Relaxed structures from a DFT study of Ni on Si's site at the C core of the basal 90° Shockley partial in SiC (P63mc)

They can include metastable forms and reference structures, such as a clean host or a free molecule. Learned potentials proposed many of the starting structures, and made any amorphous part.

The defect in the dipole's cell (C448NiSi447, charge -2), relaxed in r2SCAN:
896
Lattice="19.5527 -20.1928 -1.5565 17.7566 20.1928 1.5522 0 0 12.3107" pbc="T T T"
Si 9.042 -2.262 -0.165
C 8.896 -5.503 -0.054
C 17.578 -17.965 -0.012
Si 19.372 -17.342 -0.007
C 19.453 -15.448 -0.009
Si 15.938 -14.797 -0.01
Si 21.245 -14.823 -0.01
C 15.969 -12.908 -0.011
C 21.282 -12.919 -0.012
Si 14.205 -12.277 -0.011
Si 19.513 -12.288 -0.011
Si 24.853 -12.306 -0.02
C 14.204 -10.407 -0.012
C 19.52 -10.396 -0.011
C 24.863 -10.391 -0.014
Si 12.428 -9.792 -0.013
Si 17.742 -9.767 -0.011
Si 23.084 -9.753 -0.012
Si 28.433 -9.76 -0.016
C 12.413 -7.924 -0.019
C 17.722 -7.876 -0.011
C 23.076 -7.841 -0.01
C 28.443 -7.827 -0.009
Si 8.886 -7.344 -0.03
Si 14.172 -7.289 -0.013
Si 19.489 -7.241 -0.01
Si 24.858 -7.196 -0.009
Si 30.236 -7.205 -0.017
C 14.137 -5.422 -0.012
C 19.438 -5.352 -0.01
C 24.83 -5.283 -0.004
C 30.263 -5.286 -0.02
Si 10.647 -4.875 -0.024
Si 5.425 -4.797 -0.014
Si 15.874 -4.751 -0.009
Si 21.201 -4.705 -0.01
Si 32.085 -4.689 -0.011
Si 26.62 -4.616 0.031
C 10.683 -3.06 -0.025
C 5.51 -2.913 -0.006
C 15.78 -2.864 -0.005
C 21.087 -2.81 -0.013
C 32.166 -2.783 -0.015
Si 13.985 -2.258 0
Si 3.813 -2.228 0.018
Si 19.263 -2.198 -0.008
Si 24.641 -2.114 0.011
Si 30.378 -2.108 -0.028
C 13.771 -0.377 0.019
C 19.054 -0.314 -0.006
C 36.015 -0.303 -0.004
C 26.565 -2.682 0.091
C 4.077 -0.339 0.074
Si 11.909 0.195 0.061
Si 5.988 0.26 0.129
Si 27.168 0.537 0.371
Ni 9.264 -0.002 1.046
C 8.105 -3.016 1.379
Si 25.076 0.535 1.403
C 8.861 2.153 1.44
C 20.229 -17.978 1.535
C 22.117 -15.462 1.531
C 16.805 -15.434 1.528
Si 18.585 -14.809 1.528
Si 23.921 -14.848 1.523
C 13.324 -12.886 1.529
C 18.622 -12.913 1.527
C 23.951 -12.932 1.522
Si 16.856 -12.283 1.527
Si 22.179 -12.294 1.526
C 11.548 -10.415 1.527
C 16.86 -10.401 1.527
C 22.19 -10.391 1.527
C 27.539 -10.402 1.523
Si 9.772 -9.806 1.525
Si 15.084 -9.779 1.527
Si 20.408 -9.761 1.528
Si 25.76 -9.751 1.525
C 9.766 -7.947 1.515
C 15.065 -7.901 1.526
C 20.392 -7.861 1.529
C 25.762 -7.827 1.529
Si 11.53 -7.324 1.525
Si 16.823 -7.258 1.528
Si 22.167 -7.224 1.529
Si 27.55 -7.186 1.534
C 11.513 -5.472 1.527
C 6.269 -5.45 1.52
C 16.775 -5.376 1.53
C 22.12 -5.329 1.53
C 27.558 -5.265 1.547
Si 8.047 -4.852 1.466
Si 13.249 -4.799 1.527
Si 18.525 -4.726 1.53
Si 23.892 -4.674 1.533
Si 29.387 -4.655 1.533
C 2.899 -2.866 1.546
C 13.191 -2.931 1.537
C 18.414 -2.835 1.531
C 23.776 -2.78 1.535
C 29.456 -2.757 1.534
Si 6.423 -2.337 1.535
Si 11.411 -2.34 1.518
Si 16.606 -2.219 1.537
Si 21.936 -2.174 1.531
Si 33.122 -2.174 1.528
C 21.691 -0.292 1.528
C 33.362 -0.281 1.502
Si 19.887 0.327 1.536
Si 35.166 0.336 1.525
Si 29.927 0.394 1.525
C 14.366 2.168 1.542
C 19.72 2.22 1.538
Si 10.647 2.678 1.506
Si 5.184 2.799 1.546
Si 16.132 2.812 1.54
Si 21.461 2.865 1.538
Si 31.857 2.893 1.545
C 10.669 4.641 1.528
C 5.244 4.706 1.537
C 16.057 4.706 1.539
C 21.391 4.749 1.544
C 31.919 4.778 1.544
Si 7.058 5.312 1.507
Si 12.44 5.293 1.535
Si 17.825 5.35 1.541
Si 28.423 5.457 1.549
C 7.073 7.242 1.527
C 12.437 7.22 1.539
C 17.793 7.248 1.542
C 23.116 7.282 1.548
C 28.424 7.319 1.543
Si 10.649 7.849 1.535
Si 16.005 7.863 1.542
Si 21.338 7.889 1.545
Si 26.649 7.917 1.549
C 10.657 9.775 1.541
C 16.005 9.762 1.544
C 21.329 9.766 1.544
C 26.643 9.774 1.54
Si 14.227 10.399 1.543
Si 19.559 10.398 1.544
Si 24.868 10.388 1.542
C 14.253 12.308 1.547
C 19.576 12.289 1.546
C 24.869 12.252 1.538
Si 16.043 12.929 1.547
Si 21.354 12.906 1.545
C 21.399 14.786 1.547
Si 27.662 -2.092 1.607
C 11.134 -0.532 1.556
C 1.353 -0.314 1.552
C 16.387 -0.335 1.552
Si 3.172 0.306 1.568
Si 14.545 0.271 1.568
C 3.349 2.2 1.553
C 30.081 2.287 1.559
C 24.908 2.386 1.551
Si 26.659 2.991 1.602
C 26.662 4.845 1.574
Si 23.141 5.404 1.551
C 16.101 14.824 1.551
Si 17.9 15.452 1.552
C 18.011 17.348 1.559
Si 16.264 17.995 1.554
C 28.156 -0.238 1.737
C 6.819 -0.499 1.768
C 8.316 -0.494 2.588
Si 8.838 -2.316 2.915
Si 8.885 -7.336 3.049
C 8.883 -5.486 3.028
Si 24.682 -2.118 3.043
C 24.409 -0.236 3
C 30.821 -0.249 3.015
Si 22.55 0.36 3.047
Si 7.937 2.734 2.954
C 7.937 4.671 3.042
C 17.573 -17.965 3.067
Si 19.368 -17.342 3.071
C 19.45 -15.448 3.068
Si 15.949 -14.784 3.068
Si 21.242 -14.822 3.067
C 15.976 -12.9 3.067
C 21.28 -12.918 3.065
Si 14.207 -12.279 3.069
Si 19.511 -12.288 3.067
Si 24.853 -12.306 3.059
C 14.206 -10.409 3.067
C 19.519 -10.396 3.067
C 24.864 -10.391 3.064
Si 12.431 -9.796 3.065
Si 17.741 -9.768 3.067
Si 23.084 -9.753 3.065
Si 28.433 -9.758 3.064
C 12.419 -7.933 3.06
C 17.721 -7.877 3.067
C 23.076 -7.841 3.067
C 28.443 -7.826 3.074
Si 14.174 -7.288 3.064
Si 19.488 -7.242 3.067
Si 24.859 -7.197 3.068
Si 30.237 -7.205 3.075
C 14.138 -5.419 3.066
C 19.436 -5.353 3.069
C 24.833 -5.286 3.068
C 30.265 -5.287 3.084
Si 5.425 -4.804 3.067
Si 10.621 -4.835 3.052
Si 15.873 -4.749 3.068
Si 21.198 -4.707 3.068
Si 32.092 -4.697 3.075
Si 26.623 -4.619 3.075
C 10.588 -2.964 3.059
C 5.514 -2.927 3.075
C 15.775 -2.859 3.075
C 21.081 -2.815 3.068
C 32.186 -2.801 3.08
C 26.573 -2.686 3.078
Si 13.974 -2.254 3.074
Si 3.806 -2.239 3.082
Si 19.26 -2.199 3.07
Si 30.416 -2.112 3.071
C 13.682 -0.377 3.122
C 3.992 -0.343 3.108
C 19.044 -0.316 3.068
C 36.004 -0.301 3.076
Si 11.741 0.181 3.13
Si 0.512 0.322 3.094
Si 5.804 0.255 3.148
Si 17.236 0.307 3.077
Si 32.566 0.36 3.053
C 6.056 2.147 3.076
C 11.624 2.091 3.07
C 17.062 2.201 3.075
C 22.351 2.247 3.079
C 32.709 2.254 3.077
C 27.524 2.376 3.149
Si 2.489 2.831 3.094
Si 13.413 2.757 3.075
Si 18.813 2.84 3.075
Si 24.066 2.93 3.1
Si 34.486 2.869 3.078
Si 29.275 2.998 3.094
C 13.361 4.668 3.076
C 18.734 4.729 3.078
C 24.027 4.801 3.1
C 29.298 4.849 3.083
Si 9.747 5.271 3.057
Si 15.138 5.323 3.078
Si 20.493 5.373 3.081
Si 25.779 5.445 3.107
Si 31.068 5.434 3.083
C 9.754 7.213 3.074
C 15.115 7.233 3.08
C 20.46 7.262 3.082
C 25.767 7.31 3.092
Si 7.975 7.864 3.069
Si 13.325 7.852 3.078
Si 18.678 7.877 3.081
Si 23.991 7.906 3.086
Si 29.308 7.918 3.083
C 13.33 9.765 3.082
C 18.672 9.765 3.082
C 23.983 9.77 3.081
Si 11.552 10.417 3.08
Si 16.898 10.397 3.082
Si 22.213 10.395 3.082
C 11.57 12.345 3.085
C 16.922 12.297 3.085
C 22.221 12.273 3.082
Si 18.705 12.921 3.085
Si 23.998 12.879 3.077
Si 13.369 12.95 3.084
C 18.76 14.81 3.089
C 13.415 14.852 3.086
Si 20.551 15.434 3.088
Si 15.227 15.467 3.089
C 15.332 17.366 3.09
Si 18.924 17.982 3.097
Si 27.875 0.564 3.444
Si 8.338 0.236 4.319
C 8.071 -3.009 4.51
Si 29.97 0.539 4.473
C 8.778 2.105 4.516
C 20.228 -17.977 4.609
Si 22.038 -17.359 4.613
C 22.115 -15.461 4.606
C 16.802 -15.436 4.607
Si 18.583 -14.811 4.608
Si 23.918 -14.845 4.598
C 13.321 -12.893 4.607
C 18.621 -12.914 4.606
C 23.949 -12.931 4.598
Si 16.856 -12.283 4.607
Si 22.178 -12.293 4.603
C 11.549 -10.415 4.605
C 16.859 -10.401 4.607
C 22.189 -10.391 4.604
C 27.539 -10.401 4.6
Si 9.772 -9.807 4.601
Si 15.084 -9.777 4.606
Si 20.409 -9.76 4.605
Si 25.76 -9.75 4.603
C 9.767 -7.949 4.589
C 15.064 -7.898 4.605
C 20.394 -7.859 4.606
C 25.761 -7.825 4.607
Si 11.53 -7.324 4.592
Si 16.823 -7.258 4.606
Si 22.17 -7.221 4.606
Si 27.546 -7.176 4.613
C 6.263 -5.46 4.601
C 11.512 -5.468 4.586
C 16.775 -5.375 4.607
C 22.127 -5.323 4.607
C 27.536 -5.24 4.625
Si 8.03 -4.858 4.563
Si 13.249 -4.801 4.601
Si 18.525 -4.726 4.608
Si 23.904 -4.667 4.606
Si 29.341 -4.604 4.609
C 2.9 -2.861 4.622
C 13.187 -2.925 4.61
C 18.413 -2.835 4.61
C 23.81 -2.764 4.597
C 29.339 -2.629 4.606
Si 11.413 -2.372 4.617
Si 6.397 -2.286 4.616
Si 16.608 -2.219 4.611
Si 21.949 -2.172 4.6
Si 33.133 -2.175 4.61
C 1.364 -0.315 4.64
C 16.4 -0.334 4.615
C 21.693 -0.292 4.577
C 33.363 -0.282 4.608
Si 14.574 0.278 4.619
Si 19.887 0.327 4.596
Si 35.164 0.336 4.618
Si 25.116 0.388 4.599
C 3.362 2.194 4.638
C 14.383 2.174 4.61
C 19.715 2.22 4.612
C 24.955 2.285 4.632
C 30.139 2.389 4.622
Si 10.662 2.672 4.585
Si 5.201 2.788 4.63
Si 16.144 2.817 4.612
Si 21.455 2.865 4.615
Si 31.891 2.935 4.619
C 10.646 4.619 4.606
C 5.249 4.698 4.619
C 16.063 4.71 4.615
C 21.389 4.751 4.62
C 26.659 4.832 4.65
C 31.939 4.806 4.62
Si 7.06 5.307 4.59
Si 12.439 5.286 4.611
Si 17.83 5.353 4.617
Si 23.135 5.417 4.627
Si 28.423 5.447 4.632
C 7.074 7.238 4.608
C 12.431 7.214 4.616
C 17.795 7.25 4.619
C 23.112 7.29 4.625
C 28.424 7.313 4.624
Si 10.648 7.852 4.611
Si 16.007 7.865 4.618
Si 21.336 7.892 4.622
Si 26.649 7.915 4.628
C 10.657 9.776 4.618
C 16.006 9.764 4.62
C 21.327 9.768 4.621
C 26.643 9.772 4.618
Si 14.228 10.402 4.62
Si 19.558 10.398 4.621
Si 24.868 10.388 4.619
C 14.253 12.312 4.623
C 19.575 12.288 4.624
C 24.869 12.254 4.615
Si 16.043 12.93 4.624
Si 21.353 12.905 4.622
C 16.1 14.825 4.627
C 21.398 14.784 4.625
Si 17.9 15.453 4.628
C 18.01 17.351 4.634
Si 16.261 17.995 4.631
Si 27.38 -2.063 4.674
C 6.583 -0.392 4.712
Si 3.191 0.301 4.665
Si 26.665 2.973 4.676
C 11.01 -0.544 4.821
C 26.892 -0.232 4.799
C 9.48 -0.55 5.526
Si 8.977 -2.38 5.983
C 17.577 -17.966 6.143
Si 19.371 -17.343 6.148
C 19.452 -15.449 6.146
Si 15.938 -14.797 6.145
Si 21.243 -14.823 6.146
C 15.969 -12.908 6.145
C 21.281 -12.919 6.143
Si 14.204 -12.277 6.144
Si 19.512 -12.288 6.144
Si 24.851 -12.305 6.136
C 14.204 -10.407 6.143
C 19.52 -10.396 6.144
C 24.864 -10.391 6.141
Si 12.428 -9.792 6.143
Si 17.742 -9.767 6.144
Si 23.083 -9.753 6.143
Si 28.433 -9.757 6.139
C 12.414 -7.923 6.139
C 17.722 -7.876 6.144
C 23.076 -7.841 6.145
C 28.443 -7.826 6.146
Si 8.886 -7.348 6.126
Si 14.171 -7.285 6.143
Si 19.49 -7.241 6.145
Si 24.858 -7.196 6.146
Si 30.237 -7.205 6.139
C 8.893 -5.505 6.102
C 14.134 -5.412 6.145
C 19.439 -5.352 6.145
C 30.263 -5.286 6.135
Si 10.647 -4.885 6.137
Si 5.418 -4.805 6.138
Si 15.874 -4.75 6.146
Si 21.201 -4.705 6.145
Si 32.085 -4.689 6.145
C 10.658 -3.059 6.146
C 5.496 -2.925 6.141
C 21.088 -2.81 6.141
C 32.167 -2.783 6.14
Si 19.265 -2.198 6.145
Si 30.378 -2.108 6.127
C 19.057 -0.313 6.146
C 24.232 -0.26 6.102
C 30.644 -0.216 6.08
Si 22.486 0.351 6.127
Si 32.499 0.37 6.126
C 11.681 2.119 6.131
C 22.341 2.246 6.15
Si 7.951 2.734 6.092
Si 13.453 2.786 6.143
C 7.949 4.661 6.13
Si 9.754 5.281 6.141
Si 7.975 7.868 6.147
C 24.83 -5.283 6.151
Si 26.62 -4.616 6.186
C 15.778 -2.861 6.151
C 26.565 -2.682 6.247
Si 13.987 -2.256 6.152
Si 3.801 -2.233 6.17
Si 24.641 -2.114 6.166
C 13.784 -0.371 6.17
C 4.045 -0.34 6.231
C 36.015 -0.303 6.151
Si 11.981 0.222 6.202
Si 0.507 0.323 6.169
Si 17.236 0.309 6.155
C 6.09 2.152 6.188
C 17.061 2.202 6.155
C 32.697 2.255 6.156
C 27.512 2.353 6.227
Si 18.815 2.839 6.154
Si 24.06 2.934 6.154
Si 29.266 2.946 6.176
Si 34.481 2.866 6.159
C 13.375 4.686 6.151
C 18.735 4.728 6.157
C 24.024 4.803 6.159
C 29.291 4.818 6.169
Si 15.15 5.333 6.153
Si 20.494 5.372 6.159
Si 25.778 5.443 6.181
Si 31.061 5.423 6.16
C 9.755 7.216 6.151
C 15.12 7.238 6.157
C 20.46 7.262 6.16
C 25.767 7.308 6.168
Si 13.328 7.855 6.153
Si 18.679 7.877 6.159
Si 23.991 7.905 6.164
Si 29.308 7.919 6.161
C 13.333 9.765 6.157
C 18.672 9.765 6.16
C 23.983 9.769 6.159
Si 11.554 10.414 6.158
Si 16.897 10.398 6.16
Si 22.212 10.393 6.16
C 11.576 12.334 6.163
C 16.921 12.298 6.163
C 22.22 12.271 6.16
Si 13.371 12.948 6.164
Si 18.704 12.921 6.163
Si 23.996 12.873 6.155
C 13.421 14.849 6.168
C 18.76 14.811 6.166
Si 20.55 15.436 6.165
Si 15.231 15.466 6.167
C 15.339 17.364 6.171
Si 18.924 17.982 6.176
Si 5.922 0.251 6.285
Si 27.168 0.537 6.527
Si 9.41 0.208 7.348
C 8.082 -3.018 7.539
Si 8.038 -4.863 7.624
Si 25.076 0.535 7.558
C 8.965 2.109 7.567
C 20.228 -17.979 7.69
C 22.115 -15.462 7.686
C 16.804 -15.434 7.683
Si 18.584 -14.809 7.684
Si 23.919 -14.847 7.679
C 13.324 -12.886 7.684
C 18.622 -12.913 7.683
C 23.949 -12.932 7.676
Si 16.856 -12.283 7.682
Si 22.178 -12.294 7.681
C 11.548 -10.415 7.683
C 16.86 -10.401 7.682
C 22.189 -10.391 7.682
C 27.539 -10.4 7.677
Si 9.772 -9.805 7.682
Si 15.084 -9.779 7.682
Si 20.408 -9.761 7.683
Si 25.76 -9.751 7.68
C 9.766 -7.944 7.672
C 15.066 -7.9 7.68
C 20.392 -7.861 7.684
C 25.762 -7.826 7.684
Si 11.531 -7.324 7.683
Si 16.824 -7.258 7.682
Si 22.167 -7.224 7.684
Si 27.55 -7.186 7.69
C 6.262 -5.452 7.676
C 11.513 -5.468 7.685
C 16.777 -5.375 7.683
C 22.12 -5.329 7.685
C 27.558 -5.264 7.702
Si 13.243 -4.788 7.683
Si 18.527 -4.726 7.684
Si 23.892 -4.674 7.688
Si 29.387 -4.655 7.688
C 2.896 -2.868 7.703
C 13.174 -2.901 7.691
C 18.418 -2.835 7.684
C 23.776 -2.78 7.69
C 29.457 -2.757 7.689
Si 6.383 -2.351 7.685
Si 11.396 -2.31 7.679
Si 16.613 -2.218 7.689
Si 21.937 -2.174 7.686
Si 33.123 -2.174 7.684
C 11.165 -0.421 7.731
C 1.346 -0.315 7.711
C 16.401 -0.334 7.701
C 21.691 -0.292 7.683
C 33.363 -0.281 7.657
Si 3.158 0.305 7.73
Si 14.577 0.28 7.721
Si 19.888 0.328 7.691
Si 35.167 0.336 7.681
Si 29.927 0.394 7.68
C 3.349 2.199 7.71
C 14.379 2.176 7.696
C 19.719 2.22 7.693
C 30.081 2.287 7.714
C 24.908 2.386 7.706
Si 5.183 2.801 7.704
Si 10.75 2.754 7.667
Si 16.143 2.818 7.695
Si 21.461 2.865 7.693
Si 31.857 2.893 7.7
C 5.243 4.707 7.693
C 10.683 4.664 7.683
C 16.063 4.711 7.694
C 21.391 4.749 7.699
C 26.662 4.845 7.729
C 31.919 4.777 7.699
Si 7.054 5.316 7.665
Si 12.462 5.311 7.691
Si 17.83 5.353 7.696
Si 23.141 5.404 7.706
Si 28.423 5.457 7.704
C 7.073 7.242 7.681
C 12.441 7.228 7.694
C 17.795 7.25 7.698
C 23.116 7.282 7.703
C 28.424 7.32 7.699
Si 10.65 7.853 7.692
Si 16.008 7.867 7.697
Si 21.338 7.889 7.7
Si 26.648 7.917 7.705
C 10.657 9.776 7.696
C 16.006 9.764 7.699
C 21.328 9.766 7.699
C 26.643 9.774 7.696
Si 14.228 10.4 7.699
Si 19.558 10.397 7.699
Si 24.867 10.387 7.697
C 14.253 12.309 7.702
C 19.574 12.288 7.701
C 24.867 12.251 7.694
Si 16.043 12.929 7.702
Si 21.352 12.903 7.7
C 16.101 14.824 7.706
C 21.395 14.783 7.702
Si 17.9 15.452 7.707
C 18.011 17.348 7.713
Si 16.264 17.995 7.709
Si 27.662 -2.092 7.763
Si 26.659 2.991 7.758
C 6.731 -0.512 7.896
C 28.156 -0.238 7.892
C 8.247 -0.503 8.588
Si 8.815 -2.322 9.097
Si 7.942 2.731 9.132
C 17.573 -17.965 9.223
Si 19.367 -17.341 9.227
C 19.45 -15.447 9.224
Si 15.949 -14.784 9.223
Si 21.241 -14.822 9.223
C 15.976 -12.9 9.223
C 21.28 -12.918 9.22
Si 14.207 -12.279 9.224
Si 19.511 -12.288 9.222
Si 24.854 -12.306 9.212
C 14.206 -10.409 9.222
C 19.519 -10.396 9.222
C 24.864 -10.391 9.219
Si 12.431 -9.796 9.22
Si 17.741 -9.768 9.222
Si 23.084 -9.753 9.221
Si 28.433 -9.758 9.22
C 12.42 -7.932 9.215
C 17.721 -7.877 9.222
C 23.076 -7.841 9.223
C 28.443 -7.826 9.229
Si 8.884 -7.331 9.207
Si 14.175 -7.287 9.216
Si 19.488 -7.242 9.223
Si 24.859 -7.197 9.223
Si 30.236 -7.205 9.231
C 8.881 -5.476 9.186
C 14.14 -5.417 9.214
C 19.437 -5.353 9.224
C 24.833 -5.286 9.224
C 30.265 -5.287 9.24
Si 5.422 -4.808 9.228
Si 10.619 -4.825 9.206
Si 15.876 -4.749 9.222
Si 21.199 -4.707 9.224
Si 32.092 -4.697 9.231
Si 26.623 -4.619 9.231
C 5.508 -2.932 9.238
C 10.58 -2.941 9.205
C 15.783 -2.859 9.224
C 21.082 -2.815 9.223
C 32.186 -2.802 9.235
C 26.573 -2.686 9.234
Si 13.99 -2.252 9.232
Si 3.801 -2.242 9.243
Si 19.262 -2.199 9.226
Si 24.682 -2.118 9.199
Si 30.416 -2.112 9.226
C 19.045 -0.316 9.224
C 36.003 -0.302 9.233
C 24.408 -0.236 9.155
C 30.821 -0.249 9.171
Si 17.24 0.308 9.236
Si 22.549 0.36 9.202
Si 32.566 0.36 9.208
C 6.065 2.14 9.224
C 11.661 2.117 9.232
C 17.063 2.202 9.233
C 22.35 2.247 9.235
C 32.709 2.254 9.233
Si 13.441 2.776 9.24
Si 18.814 2.841 9.231
Si 34.485 2.869 9.233
Si 29.275 2.998 9.249
C 7.946 4.659 9.178
C 13.372 4.681 9.232
C 18.735 4.729 9.234
C 29.297 4.849 9.239
Si 9.754 5.277 9.22
Si 15.147 5.33 9.235
Si 20.493 5.373 9.237
Si 31.068 5.434 9.238
C 9.754 7.214 9.229
C 15.119 7.238 9.236
C 20.46 7.262 9.238
C 25.767 7.31 9.247
Si 7.975 7.868 9.224
Si 13.328 7.856 9.236
Si 18.679 7.877 9.237
Si 23.991 7.906 9.242
Si 29.308 7.918 9.238
C 13.331 9.767 9.238
C 18.672 9.765 9.238
C 23.983 9.77 9.237
Si 11.552 10.418 9.237
Si 16.898 10.398 9.238
Si 22.212 10.394 9.238
C 11.57 12.346 9.24
C 16.921 12.297 9.241
C 22.22 12.272 9.238
Si 18.704 12.92 9.241
Si 23.995 12.876 9.233
Si 13.369 12.95 9.24
C 18.759 14.809 9.245
C 13.415 14.852 9.242
Si 20.549 15.432 9.244
Si 15.228 15.467 9.244
C 15.333 17.366 9.246
C 13.733 -0.371 9.269
C 3.982 -0.344 9.272
Si 5.787 0.244 9.308
Si 11.867 0.206 9.312
Si 0.51 0.322 9.253
C 27.524 2.376 9.304
Si 2.488 2.832 9.251
Si 24.065 2.93 9.255
C 24.026 4.8 9.256
Si 25.779 5.445 9.263
Si 18.921 17.981 9.254
Si 27.875 0.564 9.599
Si 8.387 0.236 10.408
Si 29.97 0.539 10.628
C 9.767 -7.947 10.743
Si 11.53 -7.321 10.745
C 11.514 -5.465 10.735
Si 8.033 -4.841 10.728
C 8.076 -2.993 10.687
C 21.692 -0.292 10.733
C 8.785 2.112 10.657
Si 7.061 5.305 10.743
C 20.229 -17.977 10.764
Si 22.04 -17.358 10.768
C 22.116 -15.46 10.76
C 16.803 -15.436 10.762
Si 18.584 -14.81 10.764
Si 23.921 -14.847 10.753
C 13.321 -12.893 10.763
C 18.622 -12.914 10.762
C 23.951 -12.932 10.752
Si 16.856 -12.283 10.762
Si 22.179 -12.294 10.758
C 11.549 -10.414 10.759
C 16.86 -10.401 10.762
C 22.19 -10.391 10.76
C 27.538 -10.403 10.754
Si 9.772 -9.806 10.756
Si 15.084 -9.778 10.76
Si 20.409 -9.76 10.761
Si 25.761 -9.751 10.758
C 15.065 -7.898 10.758
C 20.393 -7.859 10.761
C 25.761 -7.825 10.763
Si 16.823 -7.258 10.76
Si 22.169 -7.221 10.762
Si 27.545 -7.177 10.768
C 6.266 -5.457 10.759
C 16.775 -5.376 10.761
C 22.126 -5.323 10.762
C 27.536 -5.24 10.781
Si 13.256 -4.806 10.755
Si 18.526 -4.727 10.763
Si 23.903 -4.667 10.761
Si 29.341 -4.604 10.765
C 2.902 -2.861 10.784
C 13.21 -2.94 10.756
C 18.415 -2.836 10.764
C 23.81 -2.764 10.753
C 29.339 -2.629 10.761
Si 11.446 -2.373 10.761
Si 6.408 -2.287 10.777
Si 16.61 -2.219 10.769
Si 21.948 -2.172 10.756
Si 33.133 -2.175 10.766
Si 27.38 -2.063 10.829
C 6.634 -0.394 10.845
C 1.366 -0.315 10.8
C 16.406 -0.335 10.774
C 33.363 -0.282 10.764
Si 3.196 0.302 10.83
Si 14.582 0.277 10.795
Si 19.886 0.327 10.754
Si 35.163 0.337 10.775
Si 25.116 0.388 10.754
C 3.363 2.194 10.791
C 14.384 2.174 10.776
C 19.715 2.219 10.769
C 24.955 2.285 10.787
C 30.139 2.389 10.777
Si 10.665 2.668 10.756
Si 5.204 2.785 10.787
Si 16.143 2.817 10.774
Si 21.455 2.865 10.771
Si 31.891 2.935 10.774
Si 26.665 2.973 10.831
C 10.648 4.619 10.762
C 5.25 4.696 10.769
C 16.064 4.71 10.773
C 21.388 4.751 10.776
C 26.659 4.832 10.805
C 31.939 4.806 10.775
Si 12.439 5.286 10.77
Si 17.83 5.353 10.774
Si 23.135 5.417 10.782
Si 28.423 5.447 10.787
C 7.073 7.238 10.754
C 12.431 7.214 10.771
C 17.795 7.25 10.776
C 23.112 7.29 10.78
C 28.424 7.313 10.779
Si 10.647 7.851 10.77
Si 16.008 7.866 10.775
Si 21.336 7.892 10.778
Si 26.649 7.915 10.783
C 10.657 9.776 10.773
C 16.006 9.764 10.777
C 21.327 9.768 10.777
C 26.643 9.773 10.774
Si 14.228 10.402 10.777
Si 19.557 10.398 10.777
Si 24.869 10.389 10.775
C 14.253 12.312 10.779
C 19.574 12.288 10.779
C 24.869 12.256 10.771
Si 16.043 12.93 10.78
Si 21.352 12.904 10.778
C 16.1 14.825 10.782
C 21.396 14.783 10.781
Si 17.9 15.453 10.785
C 18.01 17.351 10.792
Si 16.261 17.995 10.788
C 11.128 -0.551 10.883
C 26.892 -0.232 10.954
C 9.629 -0.587 11.395
C 30.643 -0.216 12.235
C 24.232 -0.26 12.258
Si 0.508 0.323 12.325
Si 17.231 0.306 12.317
Si 22.486 0.351 12.283
Si 32.499 0.37 12.281
C 11.651 2.099 12.296
C 6.083 2.153 12.337
C 17.06 2.2 12.314
C 22.342 2.246 12.305
C 32.697 2.255 12.312
Si 7.95 2.714 12.277
Si 13.424 2.771 12.307
Si 18.813 2.837 12.311
Si 24.06 2.934 12.309
Si 29.266 2.946 12.332
Si 34.481 2.866 12.315
C 7.939 4.671 12.268
C 13.367 4.677 12.308
C 18.734 4.727 12.313
C 24.024 4.802 12.314
C 29.291 4.818 12.325
Si 9.745 5.27 12.302
Si 15.142 5.327 12.31
Si 20.493 5.372 12.315
Si 25.778 5.443 12.337
Si 31.061 5.423 12.316
C 9.755 7.214 12.305
C 15.117 7.235 12.312
C 20.46 7.261 12.316
C 25.767 7.308 12.324
Si 7.975 7.863 12.3
Si 13.326 7.851 12.311
Si 18.678 7.876 12.315
Si 23.991 7.905 12.319
Si 29.308 7.919 12.316
C 13.332 9.763 12.313
C 18.672 9.765 12.316
C 23.983 9.77 12.314
Si 11.554 10.413 12.314
Si 16.897 10.397 12.316
Si 22.212 10.394 12.315
C 11.576 12.334 12.318
C 16.921 12.298 12.318
C 22.221 12.272 12.316
Si 13.371 12.947 12.32
Si 18.704 12.921 12.319
Si 23.997 12.876 12.312
C 13.421 14.848 12.324
C 18.76 14.811 12.322
Si 20.551 15.436 12.323
Si 15.23 15.466 12.323
C 15.339 17.364 12.327
Si 18.926 17.983 12.335
C 27.512 2.353 12.383
